Relaxed surfaces of CaAuGa (Pnma)

Miller indices refer to the conventional cell with roughly a = 7.2 Å, b = 4.5 Å, c = 7.6 Å. A slab's termination, or an adsorbate's site, needn't be the most stable one. Unless it was free, the lattice is the bulk crystal's, which may come from another functional.

A (101) slab (8 Au, 8 Ca and 8 Ga atoms), relaxed in PBEsol:
24
Lattice="4.5235 0 0 0 10.49 0 0 0 23.4909" pbc="T T F"
Ca 3.393 9.665 7.528
Ca 1.131 4.48 7.572
Au 1.131 7.565 7.836
Ga 3.393 2.35 7.857
Au 1.131 1.27 8.461
Ga 3.393 6.666 8.48
Au 3.393 4.345 9.66
Ga 1.131 9.442 9.677
Ga 1.131 3.216 10.452
Ca 3.393 1.067 10.701
Au 3.393 8.532 10.708
Ca 1.131 6.391 10.774
Ca 3.393 4.099 12.717
Au 1.131 1.958 12.782
Ca 1.131 9.423 12.79
Ga 3.393 7.274 13.039
Ga 3.393 1.048 13.814
Au 1.131 6.145 13.831
Ga 1.131 3.824 15.011
Au 3.393 9.22 15.03
Ga 1.131 8.14 15.634
Au 3.393 2.925 15.655
Ca 3.393 6.01 15.918
Ca 1.131 0.825 15.963

A (100) slab (8 Au, 8 Ca and 8 Ga atoms), relaxed in PBEsol with the first 9 atoms held:
24
Lattice="4.5235 0 0 0 7.6114 0 0 0 28.2165" pbc="T T F"
Ga 1.131 0.602 12.454
Au 3.393 6.89 12.64
Au 1.131 3.085 13.302
Ga 3.393 4.408 13.488
Ca 3.393 1.506 14.728
Ca 1.131 6.105 14.823
Ga 1.131 3.203 16.063
Au 3.393 4.527 16.249
Au 1.131 0.721 16.911
Ca 3.393 1.698 7.697
Ca 1.131 5.883 7.747
Ga 1.131 3.156 9.064
Au 3.393 4.436 9.078
Au 1.131 0.637 9.598
Ga 3.393 6.957 9.781
Ca 3.393 2.228 11.184
Ca 1.131 5.339 11.255
Ga 3.393 7.023 17.035
Ca 3.393 2.255 18.353
Ca 1.131 5.414 18.385
Au 3.393 6.984 19.752
Ga 1.131 0.588 19.895
Au 1.131 3.166 20.237
Ga 3.393 4.539 20.545

A (210) slab (16 Au, 16 Ca and 16 Ga atoms), relaxed in PBEsol:
48
Lattice="7.6114 0 0 0 11.5738 0 0 0 25.4113" pbc="T T F"
Ca 1.565 5.379 7.823
Ca 2.241 11.166 7.823
Au 2.927 2.659 7.917
Au 0.879 8.446 7.917
Ga 0.48 2.124 8.189
Ga 3.326 7.911 8.189
Ga 4.493 4.51 8.797
Ga 6.924 10.297 8.797
Ca 5.335 1.394 9.136
Ca 6.082 7.181 9.136
Au 6.928 4.079 9.403
Au 4.489 9.866 9.403
Au 0.665 0.41 10.331
Au 3.14 6.197 10.331
Ca 2.271 3.13 10.718
Ca 1.535 8.916 10.718
Ga 0.63 5.751 10.917
Ga 3.176 11.538 10.917
Ga 6.988 2.321 11.572
Ga 4.429 8.108 11.572
Ca 5.368 4.945 11.986
Ca 6.049 10.732 11.986
Au 4.486 1.818 12.236
Au 6.931 7.605 12.236
Au 0.68 3.969 13.175
Au 3.125 9.756 13.175
Ca 1.563 0.842 13.426
Ca 2.243 6.629 13.426
Ga 3.182 3.466 13.839
Ga 0.623 9.253 13.839
Ga 4.435 0.035 14.494
Ga 6.982 5.822 14.494
Ca 6.077 2.657 14.693
Ca 5.34 8.444 14.693
Au 4.471 5.377 15.08
Au 6.946 11.164 15.08
Au 3.123 1.707 16.008
Au 0.683 7.494 16.008
Ca 1.53 4.393 16.276
Ca 2.276 10.18 16.276
Ga 0.688 1.276 16.615
Ga 3.118 7.063 16.615
Ga 4.286 3.663 17.222
Ga 7.131 9.45 17.222
Au 6.733 3.128 17.494
Au 4.684 8.914 17.494
Ca 5.371 0.408 17.589
Ca 6.046 6.195 17.589

A (201) slab (16 Au, 16 Ca and 16 Ga atoms), relaxed in PBEsol:
48
Lattice="4.5235 0 0 0 16.8475 0 0 0 28.0849" pbc="T T F"
Au 1.131 15.343 7.864
Ga 3.393 14.229 8.082
Ca 3.393 0.537 8.227
Ca 3.393 8.596 8.465
Au 3.393 11.739 8.738
Ga 1.131 10.519 8.997
Ga 3.393 3.429 9.47
Au 1.131 2.237 9.745
Ca 1.131 5.47 9.867
Ca 1.131 13.366 10.186
Ga 1.131 16.528 10.206
Au 1.131 8.404 10.554
Au 3.393 15.388 10.917
Ga 3.393 7.329 11.369
Ca 3.393 10.512 11.396
Ca 3.393 1.366 11.842
Au 3.393 4.741 11.837
Ga 1.131 3.444 12.256
Ga 3.393 13.431 12.647
Au 1.131 12.124 12.98
Ga 1.131 9.489 13.186
Ca 1.131 15.532 13.171
Ca 1.131 6.363 13.381
Au 3.393 8.38 13.953
Au 1.131 1.59 14.132
Ca 3.393 3.607 14.704
Ga 3.393 0.481 14.899
Ca 3.393 11.286 14.914
Au 3.393 14.694 15.105
Ga 1.131 13.387 15.438
Ga 3.393 6.526 15.829
Au 1.131 5.229 16.248
Ca 1.131 8.604 16.243
Ga 1.131 2.641 16.716
Ca 1.131 16.305 16.689
Au 1.131 11.43 17.168
Au 3.393 1.566 17.531
Ga 3.393 10.289 17.878
Ca 3.393 13.451 17.899
Ca 3.393 4.501 18.218
Au 3.393 7.733 18.34
Ga 1.131 6.541 18.615
Ga 3.393 16.298 19.088
Au 1.131 15.079 19.347
Ca 1.131 1.375 19.62
Ca 1.131 9.433 19.858
Ga 1.131 12.589 20.003
Au 3.393 11.474 20.221
